Relaxed structures from a DFT study of Ca on In's site at the I1 stacking fault on (0001) in InN (P63mc)

They can include metastable forms and reference structures, such as a clean host or a free molecule. Learned potentials proposed many of the starting structures, and made any amorphous part.

A guest at one site (CaIn107N108, charge -1), relaxed in r2SCAN:
216
Lattice="10.6427 -6.1446 0 0 12.2892 0 -1.7738 1.0241 25.7689" pbc="T T T"
In 3.547 0.003 0.003
In 1.777 3.07 0.003
In 5.318 3.07 0.003
N 8.866 -3.071 2.168
N 0 0 2.164
N 3.547 -0.018 2.187
N 7.095 0 2.164
N 1.759 3.08 2.186
N 5.336 3.08 2.187
N 8.871 3.073 2.168
N -0.003 6.146 2.168
N 3.547 6.144 2.164
N 7.097 6.146 2.168
N 1.773 9.213 2.168
N 5.321 9.213 2.168
In 3.547 2.048 2.819
In 7.095 -4.097 2.851
In 5.324 -1.028 2.855
In 8.867 -1.024 2.85
In -0.005 2.047 2.855
In 7.099 2.047 2.855
In 1.772 5.124 2.855
In 5.323 5.124 2.855
In 8.87 5.121 2.851
In 0 8.192 2.851
In 3.547 8.191 2.85
In 1.771 11.261 2.855
N 7.095 -4.097 5.025
N 5.324 -1.026 5.029
N 8.869 -1.025 5.025
N -0.003 2.046 5.029
N 3.547 2.048 5.008
N 7.098 2.046 5.029
N 1.774 5.124 5.029
N 5.321 5.124 5.029
N 8.868 5.12 5.025
N 0 8.192 5.025
N 3.547 8.193 5.025
N 1.77 11.263 5.029
In 8.868 -3.072 5.712
In 3.547 0.003 5.701
In 7.096 -0.001 5.714
In 1.777 3.07 5.701
In 5.318 3.07 5.701
In 8.869 3.072 5.712
In -0.001 6.145 5.712
In 3.547 6.146 5.714
In 7.096 6.145 5.713
In 1.774 9.216 5.713
In 5.321 9.216 5.712
In -0.002 12.288 5.714
N 8.868 -3.072 7.883
N -0.001 0 7.884
N 3.547 0.001 7.876
N 7.095 -0.001 7.885
N 1.774 3.072 7.876
N 5.32 3.072 7.876
N 8.869 3.072 7.884
N -0.001 6.144 7.883
N 3.547 6.145 7.884
N 7.096 6.145 7.884
N 1.774 9.216 7.884
N 5.321 9.216 7.884
In 7.095 -4.096 8.573
In 1.775 -1.023 8.569
In 5.319 -1.024 8.569
In 8.869 -1.024 8.573
In 0.001 2.049 8.57
In 3.547 2.048 8.568
In 7.093 2.049 8.569
In 1.773 5.118 8.57
In 5.321 5.118 8.569
In 8.869 5.12 8.573
In 0 8.192 8.573
In 3.547 8.192 8.573
N 7.096 -4.096 10.741
N 1.774 -1.024 10.738
N 5.32 -1.024 10.738
N 8.869 -1.024 10.741
N 0 2.048 10.739
N 3.547 2.048 10.737
N 7.094 2.049 10.738
N 1.774 5.12 10.739
N 5.321 5.12 10.738
N 8.87 5.12 10.741
N 0 8.192 10.741
N 3.548 8.192 10.741
In 5.321 -3.072 11.435
In 8.87 -3.072 11.438
In 0.001 0 11.436
In 3.547 0 11.436
In 7.094 0 11.433
In 1.774 3.072 11.436
In 5.32 3.072 11.436
In 8.868 3.072 11.435
In 0 6.143 11.438
In 3.548 6.143 11.436
In 7.094 6.144 11.434
In 1.774 9.217 11.434
N 5.321 -3.072 13.607
N 8.87 -3.072 13.61
N 0.001 0 13.609
N 3.546 0 13.609
N 7.095 0 13.604
N 1.774 3.072 13.608
N 5.32 3.073 13.609
N 8.868 3.072 13.607
N 0 6.143 13.61
N 3.548 6.143 13.609
N 7.094 6.144 13.605
N 1.773 9.217 13.605
In 7.094 -2.047 14.31
In 1.773 1.026 14.316
In 5.322 1.023 14.309
In 8.867 1.023 14.31
In 0.002 4.095 14.317
In 3.545 4.095 14.316
In 7.095 4.097 14.31
In 1.774 7.17 14.309
In 5.322 7.169 14.31
In 8.868 7.167 14.309
In 0 10.24 14.31
In 3.547 10.24 14.31
N 7.093 -2.047 16.473
N 1.773 1.027 16.48
N 5.324 1.022 16.47
N 8.866 1.024 16.473
N 0.002 4.094 16.481
N 3.544 4.094 16.48
N 7.096 4.098 16.473
N 1.773 7.171 16.47
N 5.324 7.169 16.473
N 8.866 7.167 16.47
N 0 10.238 16.473
N 3.546 10.238 16.473
In 5.321 -3.073 17.176
In 8.866 -3.075 17.171
In 3.55 -0.002 17.171
In 7.095 0 17.18
In 1.773 3.072 17.201
In 5.324 3.07 17.171
In 8.868 3.072 17.176
In 0 6.148 17.171
In 3.547 6.148 17.171
In 7.095 6.144 17.179
In 1.773 9.216 17.179
In -0.004 12.287 17.171
N 5.321 -3.073 19.338
N 8.857 -3.079 19.327
N 3.559 -0.008 19.327
N 7.096 -0.001 19.343
N 5.333 3.066 19.327
N 8.869 3.072 19.338
N 7.093 6.143 19.343
N -0.001 6.158 19.327
N 3.548 6.158 19.327
N 1.773 9.218 19.343
N -0.012 12.282 19.327
N 1.773 3.072 19.367
In 8.87 -5.12 20.043
In 7.094 -2.05 20.044
In 3.549 -2.049 20.044
In 1.773 0.999 20.045
In 5.319 1.025 20.043
In 8.869 1.025 20.044
In -0.022 4.108 20.045
In 3.569 4.108 20.045
In 7.096 4.094 20.044
In 1.773 7.166 20.043
In 5.32 7.17 20.044
In -0.002 10.24 20.044
N 8.871 -5.119 22.212
N 7.067 -2.042 22.208
N 1.773 0.888 22.167
N 5.318 1.025 22.212
N 8.849 1.044 22.208
N 7.122 4.103 22.208
N -0.118 4.164 22.167
N 3.665 4.164 22.167
N 1.773 7.165 22.212
N 5.34 7.188 22.208
N -0.008 10.214 22.208
N 3.555 10.214 22.208
In 5.321 -3.073 22.91
In 8.853 -3.057 22.893
In 3.541 -0.022 22.893
In 7.091 0.002 22.897
Ca 1.773 3.072 22.881
In 5.336 3.088 22.893
In 8.868 3.072 22.91
In -0.022 6.149 22.893
In 3.569 6.149 22.893
In 7.098 6.146 22.897
In 1.773 9.212 22.897
In 0.006 12.268 22.893
N 5.321 -3.073 25.083
N 8.863 -3.071 25.074
N 3.548 -0.006 25.075
N 7.094 0 25.073
N 5.327 3.074 25.074
N 8.869 3.072 25.083
N -0.005 6.148 25.074
N 3.552 6.148 25.074
N 7.096 6.145 25.073
N 1.773 9.215 25.073
N -0.002 12.283 25.074
N 1.773 3.072 25.203
In 7.095 -2.047 25.762
In -1.77 1.026 25.754
In 5.317 1.026 25.754
In 8.868 1.022 25.762
In 7.094 4.097 25.762
In 1.773 7.164 25.754
In 5.322 7.167 25.762
In 0.001 10.24 25.762
In 3.546 10.24 25.762

A guest at one site (CaIn107N108, charge -1), relaxed in r2SCAN:
216
Lattice="10.6427 -6.1446 0 0 12.2892 0 -1.7738 1.0241 25.7689" pbc="T T T"
In 7.095 0 0.002
In 3.547 6.144 0.002
N 5.322 -3.073 2.165
N 8.867 -3.067 2.167
N 3.553 -0.002 2.167
N 7.095 0 2.175
N 1.774 3.078 2.167
N 5.32 3.071 2.165
N 8.864 3.068 2.167
N -0.001 6.145 2.165
N 3.547 6.144 2.175
N 7.089 6.142 2.167
N 1.778 9.213 2.167
N -0.001 0 2.295
In 7.099 -4.099 2.846
In 3.543 2.046 2.846
In 0 8.197 2.846
In 1.77 -1.022 2.864
In 5.32 -1.026 2.854
In 8.87 -1.024 2.854
In 0 2.044 2.864
In 7.094 2.049 2.854
In 1.772 5.12 2.854
In 5.322 5.119 2.854
In 8.872 5.122 2.864
In 3.548 8.194 2.854
N 7.095 -4.097 5.025
N 1.788 -1.033 5.048
N 5.324 -1.026 5.029
N 8.869 -1.021 5.029
N 3.547 2.048 5.025
N 7.092 2.046 5.029
N 0 2.065 5.048
N 1.774 5.123 5.029
N 5.318 5.119 5.029
N 8.854 5.112 5.048
N 0 8.193 5.025
N 3.55 8.191 5.029
In 5.322 -3.073 5.711
In 8.866 -3.069 5.716
In 0 0 5.681
In 3.551 0.001 5.716
In 7.095 0 5.712
In 1.776 3.075 5.716
In 5.32 3.071 5.712
In 8.867 3.068 5.716
In 0 6.146 5.712
In 3.547 6.144 5.712
In 7.091 6.145 5.716
In 1.775 9.213 5.716
N 5.321 -3.072 7.885
N 8.865 -3.071 7.89
N 0 0 7.869
N 3.551 0.002 7.89
N 7.095 0 7.886
N 1.777 3.074 7.89
N 5.322 3.072 7.886
N 8.869 3.068 7.89
N 0 6.144 7.886
N 3.547 6.144 7.886
N 7.092 6.146 7.89
N 1.773 9.213 7.89
In 7.094 -4.096 8.575
In 1.77 -1.022 8.562
In 5.322 -1.025 8.574
In 8.869 -1.023 8.573
In 0 2.044 8.562
In 3.549 2.049 8.575
In 7.094 2.048 8.573
In 1.774 5.121 8.573
In 5.321 5.12 8.573
In 8.872 5.122 8.562
In 0 8.191 8.575
In 3.548 8.192 8.573
N 7.095 -4.096 10.745
N 1.773 -1.024 10.736
N 5.322 -1.025 10.744
N 8.869 -1.024 10.744
N 0 2.047 10.737
N 3.548 2.049 10.745
N 7.095 2.048 10.744
N 1.774 5.121 10.744
N 5.321 5.12 10.744
N 8.869 5.121 10.737
N 0 8.192 10.745
N 3.548 8.193 10.744
In 5.322 -3.073 11.438
In 8.87 -3.073 11.433
In 0 0 11.431
In 3.546 -0.001 11.433
In 7.095 -0.001 11.436
In 1.772 3.071 11.433
In 5.321 3.072 11.437
In 8.869 3.074 11.433
In 0 6.144 11.437
In 3.548 6.145 11.436
In 7.096 6.143 11.433
In 1.774 9.218 11.433
N 5.322 -3.073 13.613
N 8.869 -3.073 13.609
N 0 0 13.607
N 3.546 0 13.608
N 7.095 -0.001 13.611
N 1.772 3.072 13.609
N 5.322 3.072 13.611
N 8.869 3.073 13.609
N 0 6.144 13.611
N 3.548 6.145 13.611
N 7.096 6.144 13.609
N 1.773 9.217 13.608
In 8.869 -5.121 14.309
In 3.547 -2.048 14.308
In 7.097 -2.049 14.311
In 1.772 1.023 14.309
In 5.32 1.023 14.309
In 8.869 1.025 14.308
In -0.001 4.096 14.311
In 3.546 4.096 14.308
In 7.095 4.097 14.311
In 1.774 7.169 14.309
In 5.322 7.167 14.311
In 0 10.242 14.309
N 8.869 -5.121 16.474
N 3.547 -2.048 16.472
N 7.096 -2.049 16.477
N 1.772 1.023 16.476
N 5.321 1.024 16.474
N 8.868 1.024 16.472
N -0.002 4.096 16.477
N 3.547 4.096 16.472
N 7.094 4.097 16.477
N 1.773 7.169 16.474
N 5.322 7.167 16.477
N 0 10.242 16.476
In 5.32 -3.072 17.17
In 8.869 -3.075 17.178
In -0.002 0.001 17.177
In 3.547 -0.001 17.172
In 7.095 0.001 17.171
In 1.774 3.072 17.17
In 5.32 3.072 17.171
In 8.869 3.071 17.17
In -0.001 6.145 17.171
In 3.547 6.143 17.171
In 7.097 6.145 17.178
In 1.774 9.217 17.172
N 5.318 -3.071 19.331
N 8.869 -3.076 19.342
N -0.003 0.001 19.342
N 3.549 -0.002 19.334
N 7.096 0.002 19.334
N 1.776 3.073 19.331
N 5.318 3.071 19.334
N 8.869 3.069 19.331
N -0.001 6.147 19.334
N 3.545 6.142 19.334
N 7.098 6.146 19.342
N 1.776 9.216 19.334
In 3.547 -2.049 20.041
In 7.092 -2.047 20.032
In 1.776 1.026 20.033
In 5.321 1.024 20.038
In 8.869 1.024 20.041
In 0.003 4.098 20.032
In 3.547 4.096 20.041
In 7.095 4.093 20.032
In 1.773 7.168 20.038
In 5.318 7.17 20.032
In -0.001 10.237 20.033
In 8.869 -5.121 20.063
N 8.868 -5.121 22.229
N 3.545 -2.048 22.205
N 7.083 -2.041 22.188
N 1.785 1.03 22.189
N 5.321 1.024 22.199
N 8.868 1.022 22.205
N 0.011 4.103 22.188
N 3.549 4.097 22.205
N 7.094 4.082 22.189
N 1.773 7.168 22.199
N 5.309 7.175 22.189
N 0 10.227 22.189
In 5.322 -3.073 22.904
In 8.868 -3.048 22.906
In 0.021 -0.013 22.906
In 3.548 0.001 22.905
In 7.093 0 22.905
In 1.772 3.071 22.904
In 5.322 3.07 22.905
In 8.868 3.074 22.904
In 0.001 6.144 22.905
In 3.546 6.146 22.905
In 7.073 6.132 22.906
In 1.773 9.215 22.905
N 8.868 -2.936 25.028
N 0.117 -0.068 25.028
N 6.977 6.076 25.028
N 5.324 -3.074 25.073
N 3.574 -0.007 25.069
N 7.087 0.027 25.069
N 1.77 3.07 25.073
N 5.301 3.052 25.069
N 8.868 3.075 25.073
N 3.52 6.137 25.069
N 0.007 6.171 25.069
N 1.793 9.197 25.069
Ca 8.868 -5.121 25.742
In 3.55 -2.05 25.758
In 7.101 -2.027 25.754
In 1.788 1.008 25.754
In 8.868 1.028 25.758
In -0.007 4.117 25.754
In 3.544 4.094 25.758
In 7.073 4.091 25.754
In 5.306 7.152 25.754
In 0.021 10.236 25.754
